Relaxed structures: I4/mmm In(110) on I4/m Ta4N5(100)

8 cells of In(110) on 3 of Ta4N5(100), with [1-11] along [010]; the film is strained by +3.1% and −3.8% in the plane and +1.2% along its normal. The learned potential PET-MAD placed the film on the substrate, for up to three pairs of terminations. DFT then relaxed up to 6 Å on each side of the interface, with the rest of the substrate held and the rest of the film rigid, and the same atoms of each slab alone.

The interface (40 In, 60 N and 48 Ta atoms), relaxed in r2SCAN+rVV10:
148
Lattice="0 6.8486 0 -12.7881 0 0 0 0 38.4" pbc="T T F"
N -12.782 0.272 6.879
N -8.519 0.272 6.879
N -4.257 0.272 6.879
N -10.655 2.212 7.525
N -6.392 2.212 7.525
N -2.129 2.212 7.525
Ta -8.525 2.065 7.658
Ta -4.262 2.065 7.658
Ta 0.001 2.065 7.658
N -12.784 4.149 7.92
N -8.521 4.149 7.92
N -4.258 4.149 7.92
Ta -10.653 4.1 8.42
Ta -6.39 4.1 8.42
Ta -2.127 4.1 8.42
Ta -12.782 6.138 8.441
Ta -8.519 6.138 8.441
Ta -4.257 6.138 8.441
N -10.652 6.189 8.908
N -6.389 6.189 8.908
N -2.127 6.189 8.908
N -12.785 1.3 9.524
N -8.523 1.3 9.524
N -4.26 1.3 9.524
Ta -10.654 1.425 9.566
Ta -6.391 1.425 9.566
Ta -2.128 1.425 9.566
N -10.656 3.447 10.234
N -6.394 3.447 10.234
N -2.131 3.447 10.234
N -8.525 5.559 10.877
N -4.262 5.559 10.877
N 0.001 5.559 10.877
Ta -10.655 5.435 11.001
Ta -6.392 5.435 11.001
Ta -2.13 5.435 11.001
N -10.657 0.615 11.674
N -6.395 0.615 11.674
N -2.132 0.615 11.674
Ta -8.525 0.71 11.694
Ta -4.263 0.71 11.694
Ta 0 0.71 11.694
Ta -10.657 2.701 12.184
Ta -6.394 2.701 12.184
Ta -2.131 2.701 12.184
N -8.525 2.799 12.352
N -4.263 2.799 12.352
N 0 2.799 12.352
Ta -8.525 4.908 12.945
Ta -4.263 4.908 12.945
Ta 0 4.908 12.945
N -10.657 4.74 13.042
N -6.394 4.74 13.042
N -2.131 4.74 13.042
N -8.525 0 13.668
N -4.263 0 13.668
N 0 0 13.668
N -10.657 2.109 14.293
N -6.394 2.109 14.293
N -2.131 2.109 14.293
Ta -8.525 1.941 14.391
Ta -4.263 1.941 14.391
Ta 0 1.941 14.391
N -8.523 4.043 15.014
N -4.258 4.039 15.016
N -0.001 4.039 15.018
Ta -6.388 4.149 15.149
Ta -10.659 4.144 15.16
Ta -2.127 4.146 15.166
Ta -12.775 6.118 15.611
Ta -8.523 6.123 15.614
Ta -4.266 6.117 15.612
N -10.647 6.242 15.729
N -6.399 6.242 15.715
N -2.128 6.235 15.737
N -12.786 1.281 16.441
N -8.521 1.282 16.447
N -4.255 1.276 16.448
Ta -2.126 1.446 16.404
Ta -10.652 1.455 16.401
Ta -6.39 1.454 16.389
N -10.649 3.424 17.108
N -6.391 3.421 17.09
N -2.119 3.439 17.104
Ta -10.671 5.369 17.797
Ta -6.368 5.376 17.785
Ta -2.121 5.4 17.83
N -8.519 5.564 17.773
N -4.245 5.551 17.753
N -0.005 5.563 17.772
N -6.392 0.631 18.432
N -10.636 0.626 18.461
N -2.128 0.63 18.481
Ta -12.766 0.816 18.532
Ta -8.518 0.821 18.546
Ta -4.266 0.809 18.538
Ta -10.67 2.731 19.039
Ta -6.366 2.743 19.025
Ta -2.118 2.738 19.023
N -8.514 2.741 19.21
N -4.236 2.738 19.171
N -0.002 2.747 19.225
Ta -12.712 4.716 19.719
Ta -8.526 4.704 19.687
Ta -4.321 4.706 19.681
N -10.621 4.733 19.839
N -2.114 4.714 19.833
N -6.418 4.75 19.811
In -4.859 0.069 21.506
In -7.908 0.233 21.486
In -12.635 0.278 21.488
In -2.403 1.699 22.103
In -5.742 2.936 22.116
In -10.27 1.81 22.223
In -2.618 4.807 22.23
In -12.016 4.328 22.625
In -8.885 4.434 22.686
In -0.945 6.443 24.415
In -10.507 6.548 24.409
In -7.182 6.561 24.402
In -4.075 6.548 24.486
In -0.775 2.841 24.589
In -3.997 3.067 24.566
In -7.338 2.949 24.671
In -12.016 1.33 26.829
In -8.819 1.33 26.829
In -5.622 1.33 26.829
In -2.425 1.33 26.829
In -12.016 4.755 26.829
In -8.819 4.755 26.829
In -5.622 4.755 26.829
In -2.425 4.755 26.829
In -10.417 3.037 29.192
In -7.22 3.037 29.192
In -4.023 3.037 29.192
In -0.826 3.037 29.192
In -10.417 6.461 29.192
In -7.22 6.461 29.192
In -4.023 6.461 29.192
In -0.826 6.461 29.192
In -12.015 1.329 31.556
In -8.818 1.329 31.556
In -5.621 1.329 31.556
In -2.424 1.329 31.556
In -12.015 4.753 31.556
In -8.818 4.753 31.556
In -5.621 4.753 31.556
In -2.424 4.753 31.556

The slab of I4/m Ta4N5(100) alone (60 N and 48 Ta atoms), relaxed in r2SCAN+rVV10:
108
Lattice="0 6.8486 0 -12.7881 0 0 0 0 26.88" pbc="T T F"
N -12.782 0.272 6.94
N -8.519 0.272 6.94
N -4.257 0.272 6.94
N -10.655 2.212 7.586
N -6.392 2.212 7.586
N -2.129 2.212 7.586
Ta -8.525 2.065 7.719
Ta -4.262 2.065 7.719
Ta 0.001 2.065 7.719
N -12.784 4.149 7.981
N -8.521 4.149 7.981
N -4.258 4.149 7.981
Ta -10.653 4.1 8.481
Ta -6.39 4.1 8.481
Ta -2.127 4.1 8.481
Ta -12.782 6.138 8.502
Ta -8.519 6.138 8.502
Ta -4.257 6.138 8.502
N -10.652 6.189 8.969
N -6.389 6.189 8.969
N -2.127 6.189 8.969
N -12.785 1.3 9.585
N -8.523 1.3 9.585
N -4.26 1.3 9.585
Ta -10.654 1.425 9.626
Ta -6.391 1.425 9.626
Ta -2.128 1.425 9.626
N -10.656 3.447 10.295
N -6.394 3.447 10.295
N -2.131 3.447 10.295
N -8.525 5.559 10.938
N -4.262 5.559 10.938
N 0.001 5.559 10.938
Ta -10.655 5.435 11.062
Ta -6.392 5.435 11.062
Ta -2.13 5.435 11.062
N -10.657 0.615 11.735
N -6.395 0.615 11.735
N -2.132 0.615 11.735
Ta -8.525 0.71 11.755
Ta -4.263 0.71 11.755
Ta 0 0.71 11.755
Ta -10.657 2.701 12.245
Ta -6.394 2.701 12.245
Ta -2.131 2.701 12.245
N -8.525 2.799 12.413
N -4.263 2.799 12.413
N 0 2.799 12.413
Ta -8.525 4.908 13.006
Ta -4.263 4.908 13.006
Ta 0 4.908 13.006
N -10.657 4.74 13.103
N -6.394 4.74 13.103
N -2.131 4.74 13.103
N -8.525 0 13.729
N -4.263 0 13.729
N 0 0 13.729
N -10.657 2.109 14.354
N -6.394 2.109 14.354
N -2.131 2.109 14.354
Ta -8.525 1.941 14.452
Ta -4.263 1.941 14.452
Ta 0 1.941 14.452
N -8.525 4.04 15.076
N -4.263 4.04 15.076
N 0 4.04 15.076
Ta -10.657 4.153 15.22
Ta -6.394 4.153 15.22
Ta -2.131 4.153 15.22
Ta -8.525 6.122 15.668
Ta -4.263 6.122 15.668
Ta 0 6.122 15.668
N -10.657 6.245 15.791
N -6.394 6.245 15.791
N -2.131 6.245 15.791
N -8.525 1.263 16.517
N -4.263 1.263 16.517
N 0 1.263 16.517
Ta -10.657 1.466 16.455
Ta -6.394 1.466 16.455
Ta -2.131 1.466 16.455
N -10.657 3.456 17.152
N -6.394 3.456 17.152
N -2.131 3.456 17.152
N -8.525 5.493 17.779
N -4.263 5.493 17.779
N 0 5.493 17.779
Ta -10.657 5.514 17.897
Ta -6.394 5.515 17.897
Ta -2.132 5.514 17.897
N -10.657 0.682 18.55
N -6.394 0.682 18.55
N -2.131 0.682 18.55
Ta -8.525 0.832 18.598
Ta -4.262 0.832 18.598
Ta 0 0.832 18.598
Ta -10.657 2.799 19.01
Ta -6.394 2.799 19.01
Ta -2.131 2.799 19.01
N -8.525 2.703 19.48
N -4.263 2.703 19.48
N 0 2.703 19.48
Ta -8.526 4.787 19.652
Ta -4.263 4.787 19.652
Ta 0 4.787 19.652
N -10.657 4.741 19.927
N -6.394 4.741 19.927
N -2.131 4.741 19.927

The strained slab of I4/mmm In(110) alone (40 In atoms), relaxed in r2SCAN+rVV10:
40
Lattice="0 6.8486 0 -12.7881 0 0 0 0 23.04" pbc="T T F"
In -11.787 1.131 6.768
In -8.59 1.131 6.768
In -5.393 1.131 6.768
In -2.196 1.131 6.768
In -11.787 4.555 6.768
In -8.59 4.555 6.768
In -5.393 4.555 6.768
In -2.196 4.555 6.768
In -10.188 2.842 9.105
In -6.991 2.842 9.105
In -3.794 2.842 9.105
In -0.597 2.842 9.105
In -10.188 6.267 9.105
In -6.991 6.267 9.105
In -3.794 6.267 9.105
In -0.597 6.267 9.105
In -11.786 1.134 11.507
In -8.589 1.134 11.507
In -5.392 1.134 11.507
In -2.195 1.134 11.507
In -11.786 4.558 11.507
In -8.589 4.558 11.507
In -5.392 4.558 11.507
In -2.195 4.558 11.507
In -10.187 2.841 13.87
In -6.99 2.841 13.87
In -3.793 2.841 13.87
In -0.596 2.841 13.87
In -10.187 6.265 13.87
In -6.99 6.265 13.87
In -3.793 6.265 13.87
In -0.596 6.265 13.87
In -11.785 1.133 16.234
In -8.588 1.133 16.234
In -5.391 1.133 16.234
In -2.194 1.133 16.234
In -11.785 4.557 16.234
In -8.588 4.557 16.234
In -5.391 4.557 16.234
In -2.194 4.557 16.234

The interface (40 In, 60 N and 48 Ta atoms), relaxed in r2SCAN+rVV10:
148
Lattice="0 6.8486 0 -12.7881 0 0 0 0 38.4" pbc="T T F"
N -10.653 2.143 7.022
N -6.39 2.143 7.022
N -2.127 2.143 7.022
Ta -12.784 2.145 7.296
Ta -8.521 2.145 7.296
Ta -4.259 2.145 7.296
N -12.782 4.151 7.582
N -8.52 4.151 7.582
N -4.257 4.151 7.582
Ta -10.652 4.069 7.989
Ta -6.389 4.069 7.989
Ta -2.126 4.069 7.989
N -10.653 6.166 8.349
N -6.391 6.166 8.349
N -2.128 6.166 8.349
Ta -12.785 6.02 8.506
Ta -8.522 6.02 8.506
Ta -4.26 6.02 8.506
Ta -10.652 1.361 9.075
Ta -6.389 1.361 9.075
Ta -2.126 1.361 9.075
N -12.782 1.39 9.165
N -8.519 1.39 9.165
N -4.256 1.39 9.165
N -10.654 3.371 9.816
N -6.391 3.371 9.816
N -2.128 3.371 9.816
Ta -10.655 5.379 10.533
Ta -6.392 5.379 10.533
Ta -2.129 5.379 10.533
N -12.785 5.502 10.479
N -8.522 5.502 10.479
N -4.26 5.502 10.479
N -10.657 0.605 11.176
N -6.394 0.605 11.176
N -2.132 0.605 11.176
Ta -8.525 0.723 11.283
Ta -4.263 0.723 11.283
Ta 0 0.723 11.283
Ta -10.653 2.692 11.755
Ta -6.391 2.692 11.755
Ta -2.128 2.692 11.755
N -12.786 2.789 11.943
N -8.524 2.789 11.943
N -4.261 2.789 11.943
Ta -8.525 4.908 12.523
Ta -4.263 4.908 12.523
Ta 0 4.908 12.523
N -10.657 4.74 12.62
N -6.394 4.74 12.62
N -2.131 4.74 12.62
N -8.525 0 13.246
N -4.263 0 13.246
N 0 0 13.246
N -10.657 2.109 13.872
N -6.394 2.109 13.872
N -2.131 2.109 13.872
Ta -8.525 1.941 13.969
Ta -4.263 1.941 13.969
Ta 0 1.941 13.969
N -8.525 4.05 14.561
N -4.263 4.05 14.561
N 0 4.05 14.561
Ta -10.653 4.16 14.739
Ta -6.395 4.164 14.738
Ta -2.132 4.157 14.737
Ta -8.519 6.127 15.195
Ta -4.264 6.124 15.198
Ta -0.006 6.125 15.193
N -10.66 6.223 15.293
N -6.393 6.237 15.308
N -2.129 6.226 15.291
Ta -10.658 1.409 15.925
Ta -2.123 1.421 15.93
N -12.786 1.281 16.043
Ta -6.399 1.447 15.955
N -8.524 1.287 16.055
N -4.264 1.287 16.052
N -10.656 3.409 16.66
N -6.397 3.416 16.68
N -2.128 3.405 16.663
Ta -10.642 5.41 17.396
Ta -6.398 5.386 17.397
Ta -2.14 5.396 17.386
N -12.787 5.531 17.354
N -8.509 5.543 17.36
N -4.277 5.537 17.36
N -10.664 0.646 18.002
N -2.119 0.64 17.991
N -6.394 0.668 18.01
Ta -4.252 0.765 18.24
Ta -0.001 0.727 18.287
Ta -8.532 0.76 18.267
Ta -2.144 2.748 18.546
Ta -10.646 2.755 18.527
Ta -6.388 2.79 18.61
N -12.785 2.712 18.816
N -8.524 2.745 18.801
N -4.266 2.751 18.778
Ta -8.621 4.754 19.343
Ta -4.168 4.765 19.337
N -10.689 4.67 19.445
N -2.102 4.676 19.438
Ta -12.785 4.765 19.359
N -6.391 4.752 19.434
N -12.784 6.68 19.935
N -8.493 6.711 19.973
N -4.29 6.714 19.956
In -6.399 6.529 21.13
In -2.935 0.95 21.455
In -9.746 0.779 21.711
In -6.282 2.676 21.768
In -12.766 0.806 21.954
In -9.303 3.829 22.157
In -3.487 3.908 22.221
In -0.082 3.876 22.211
In -5.716 5.324 23.826
In -4.629 1.392 24.033
In -2.137 6.048 24.016
In -8.624 6.12 24.141
In -11.665 5.961 24.246
In -7.752 2.409 24.405
In -11.043 2.639 24.422
In -1.673 2.648 24.455
In -12.622 0.882 26.702
In -9.425 0.882 26.702
In -6.228 0.882 26.702
In -3.031 0.882 26.702
In -12.622 4.306 26.702
In -9.425 4.306 26.702
In -6.228 4.306 26.702
In -3.031 4.306 26.702
In -11.022 2.589 29.066
In -7.825 2.589 29.066
In -4.628 2.589 29.066
In -1.431 2.589 29.066
In -11.022 6.013 29.066
In -7.825 6.013 29.066
In -4.628 6.013 29.066
In -1.431 6.013 29.066
In -12.62 0.88 31.429
In -9.423 0.88 31.429
In -6.226 0.88 31.429
In -3.029 0.88 31.429
In -12.62 4.305 31.429
In -9.423 4.305 31.429
In -6.226 4.305 31.429
In -3.029 4.305 31.429

The slab of I4/m Ta4N5(100) alone (60 N and 48 Ta atoms), relaxed in r2SCAN+rVV10:
108
Lattice="0 6.8486 0 -12.7881 0 0 0 0 26.88" pbc="T T F"
N -10.653 2.143 6.93
N -6.39 2.143 6.93
N -2.127 2.143 6.93
Ta -12.784 2.145 7.204
Ta -8.521 2.145 7.204
Ta -4.259 2.145 7.204
N -12.782 4.151 7.49
N -8.52 4.151 7.49
N -4.257 4.151 7.49
Ta -10.652 4.069 7.897
Ta -6.389 4.069 7.897
Ta -2.126 4.069 7.897
N -10.653 6.166 8.256
N -6.391 6.166 8.256
N -2.128 6.166 8.256
Ta -12.785 6.02 8.414
Ta -8.522 6.02 8.414
Ta -4.26 6.02 8.414
Ta -10.652 1.361 8.983
Ta -6.389 1.361 8.983
Ta -2.126 1.361 8.983
N -12.782 1.39 9.072
N -8.519 1.39 9.072
N -4.256 1.39 9.072
N -10.654 3.371 9.724
N -6.391 3.371 9.724
N -2.128 3.371 9.724
Ta -10.655 5.379 10.441
Ta -6.392 5.379 10.441
Ta -2.129 5.379 10.441
N -12.785 5.502 10.386
N -8.522 5.502 10.386
N -4.26 5.502 10.386
N -10.657 0.605 11.083
N -6.394 0.605 11.083
N -2.132 0.605 11.083
Ta -8.525 0.723 11.19
Ta -4.263 0.723 11.19
Ta 0 0.723 11.19
Ta -10.653 2.692 11.663
Ta -6.391 2.692 11.663
Ta -2.128 2.692 11.663
N -12.786 2.789 11.851
N -8.524 2.789 11.851
N -4.261 2.789 11.851
Ta -8.525 4.908 12.431
Ta -4.263 4.908 12.431
Ta 0 4.908 12.431
N -10.657 4.74 12.528
N -6.394 4.74 12.528
N -2.131 4.74 12.528
N -8.525 0 13.154
N -4.263 0 13.154
N 0 0 13.154
N -10.657 2.109 13.779
N -6.394 2.109 13.779
N -2.131 2.109 13.779
Ta -8.525 1.941 13.877
Ta -4.263 1.941 13.877
Ta 0 1.941 13.877
N -8.525 4.05 14.469
N -4.263 4.05 14.469
N 0 4.05 14.469
Ta -10.657 4.155 14.648
Ta -6.394 4.155 14.648
Ta -2.131 4.155 14.648
Ta -8.525 6.13 15.1
Ta -4.263 6.13 15.1
Ta 0 6.13 15.1
N -10.657 6.223 15.188
N -6.394 6.223 15.188
N -2.131 6.223 15.188
Ta -10.657 1.397 15.827
Ta -6.394 1.397 15.827
Ta -2.131 1.397 15.827
N -8.525 1.271 15.966
N -4.263 1.271 15.966
N 0 1.271 15.966
N -10.657 3.421 16.572
N -6.394 3.421 16.572
N -2.131 3.421 16.572
Ta -10.657 5.47 17.305
N -8.525 5.537 17.279
Ta -6.394 5.47 17.305
N -4.263 5.537 17.279
Ta -2.131 5.47 17.305
N 0 5.537 17.279
N -10.657 0.669 17.919
N -6.394 0.669 17.919
N -2.131 0.669 17.919
Ta -8.525 0.724 18.284
Ta -4.263 0.724 18.284
Ta 0 0.724 18.284
Ta -10.657 2.765 18.4
Ta -6.394 2.765 18.4
Ta -2.131 2.765 18.4
N -8.525 2.739 18.773
N -4.263 2.739 18.773
N 0 2.739 18.773
Ta -8.525 4.808 19.191
Ta -4.263 4.808 19.191
Ta 0 4.808 19.191
N -10.657 4.631 19.334
N -6.394 4.631 19.334
N -2.131 4.631 19.334
N -8.525 6.629 19.866
N -4.263 6.629 19.866
N 0 6.629 19.866
